Relaxed structures: Pm-3m Ca3BiN(110) on Pm-3m SrTiO3(110)

2 cells of Ca3BiN(110) on 3 of SrTiO3(110), with [1-10] along [1-11]; the film is strained by −2.0% and −2.0% in the plane and +1.0% along its normal. The learned potential PET-MAD placed the film on the substrate, for up to three pairs of terminations. DFT then relaxed up to 6 Å on each side of the interface, with the rest of the substrate held and the rest of the film rigid, and the same atoms of each slab alone.

The strained slab of Pm-3m Ca3BiN(110) alone (14 Bi, 42 Ca and 14 N atoms), relaxed in r2SCAN+rVV10:
70
Lattice="3.902 5.5182 0 -7.804 5.5182 0 0 0 38.4" pbc="T T F"
Ca -0.722 2.809 7.431
Ca -4.624 5.569 7.431
Ca -1.477 5.878 8.726
Ca -5.38 8.638 8.726
Bi -3.484 3.041 8.819
N 0.278 4.223 8.786
Bi -7.386 5.8 8.819
N -3.624 6.982 8.786
Ca 1.396 5.804 10.382
Ca -2.505 8.563 10.381
Ca -0.555 3.042 10.633
Ca -4.458 5.801 10.633
N -1.578 1.597 12.25
N -5.48 4.356 12.25
Bi -1.55 5.775 12.24
Bi -5.452 8.534 12.24
Ca -3.531 2.974 12.256
Ca -7.434 5.731 12.256
Ca -0.599 2.981 13.979
Ca -4.501 5.74 13.979
Ca 1.352 5.74 13.979
Ca -2.55 8.499 13.979
Bi -3.525 2.981 15.72
N 0.377 4.36 15.72
Bi -7.427 5.74 15.72
Ca -1.574 5.74 15.72
N -3.525 7.119 15.72
Ca -5.476 8.499 15.72
Ca -0.599 2.981 17.461
Ca -4.501 5.74 17.461
Ca 1.352 5.74 17.461
Ca -2.55 8.499 17.461
N -1.574 1.601 19.201
Ca -3.525 2.981 19.201
N -5.476 4.36 19.201
Ca -7.427 5.74 19.201
Bi -1.574 5.74 19.201
Bi -5.476 8.499 19.201
Ca -0.599 2.981 20.942
Ca -4.501 5.74 20.942
Ca 1.352 5.74 20.942
Ca -2.55 8.499 20.942
Bi -3.525 2.981 22.683
N 0.377 4.36 22.683
Bi -7.427 5.74 22.683
Ca -1.574 5.74 22.683
N -3.525 7.119 22.683
Ca -5.476 8.499 22.683
Ca -0.599 2.981 24.424
Ca -4.501 5.74 24.424
Ca 1.352 5.74 24.424
Ca -2.55 8.499 24.424
N -1.578 1.597 26.127
Ca -3.531 2.974 26.146
N -5.479 4.356 26.127
Ca -7.433 5.734 26.146
Bi -1.551 5.777 26.131
Bi -5.453 8.537 26.131
Ca -0.556 3.045 27.76
Ca -4.458 5.804 27.76
Ca 1.399 5.805 28.021
Ca -2.503 8.564 28.021
Bi -3.485 3.043 29.574
N 0.288 4.239 29.606
Bi -7.387 5.803 29.574
N -3.614 6.998 29.606
Ca -1.471 5.888 29.671
Ca -5.373 8.647 29.671
Ca -0.706 2.836 30.974
Ca -4.608 5.595 30.974
